Relaxed crystal structures

BiBr3 (P21/c), relaxed in r2SCAN+rVV10:
{"group": "P2_1/c", "cell": {"a": 6.743, "b": 9.693, "c": 8.088, "beta": 108.48}, "sites": [["Bi", "4e", 0.0194, 0.201, 0.1539], ["Br", "4e", 0.2153, 0.5574, 0.6912], ["Br", "4e", 0.2235, 0.583, 0.1703], ["Br", "4e", 0.3343, 0.2435, 0.9613]]}

Cs3BiBr6 (P21/c), relaxed in r2SCAN+rVV10:
{"group": "P2_1/n", "cell": {"a": 7.917, "b": 9.077, "c": 11.902, "beta": 91.94}, "sites": [["Bi", "2a", 0, 0, 0], ["Cs", "2d", 0, 0, 0.5], ["Cs", "4e", 0.5438, 0.9084, 0.2525], ["Br", "4e", 0.1208, 0.0446, 0.2261], ["Br", "4e", 0.696, 0.1573, 0.0465], ["Br", "4e", 0.1452, 0.2771, 0.9363]]}

AcBiBr6 (P-6), relaxed in r2SCAN+rVV10:
{"group": "P-6", "cell": {"a": 8.072, "c": 4.464}, "sites": [["Ac", "1c", "1/3", "2/3", 0], ["Bi", "1f", "2/3", "1/3", 0.5], ["Br", "3j", 0.395, 0.2996, 0], ["Br", "3k", 0.6264, 0.7079, 0.5]]}

CsBiBr4 (P4/nbm), relaxed in r2SCAN+rVV10:
{"group": "P4/nbm", "origin": 2, "cell": {"a": 6.982, "c": 8.458}, "sites": [["Bi", "2a", 0.25, 0.25, 0], ["Cs", "2b", 0.25, 0.25, 0.5], ["Br", "8m", 0.5678, 0.4322, 0.1937]]}

Fr3BiBr6 (P42/m), relaxed in r2SCAN+rVV10:
{"group": "P4_2/m", "cell": {"a": 9.921, "c": 8.098}, "sites": [["Bi", "2c", 0, 0.5, 0], ["Fr", "2b", 0.5, 0.5, 0], ["Fr", "4j", 0.9066, 0.2642, 0.5], ["Br", "4j", 0.9175, 0.2246, 0], ["Br", "8k", 0.1945, 0.4312, 0.2492]]}

Rb3BiBr6 (P42/m), relaxed in r2SCAN+rVV10:
{"group": "P4_2/m", "cell": {"a": 9.508, "c": 7.838}, "sites": [["Bi", "2c", 0, 0.5, 0], ["Rb", "2b", 0.5, 0.5, 0], ["Rb", "4j", 0.9128, 0.2696, 0.5], ["Br", "4j", 0.9324, 0.2079, 0], ["Br", "8k", 0.2044, 0.4358, 0.2561]]}

Cs3BiBr6 (P42/m), relaxed in r2SCAN:
{"group": "P4_2/m", "cell": {"a": 9.943, "c": 8.162}, "sites": [["Bi", "2c", 0, 0.5, 0], ["Cs", "2b", 0.5, 0.5, 0], ["Cs", "4j", 0.9125, 0.2657, 0.5], ["Br", "4j", 0.926, 0.2218, 0], ["Br", "8k", 0.1963, 0.4367, 0.2482]]}
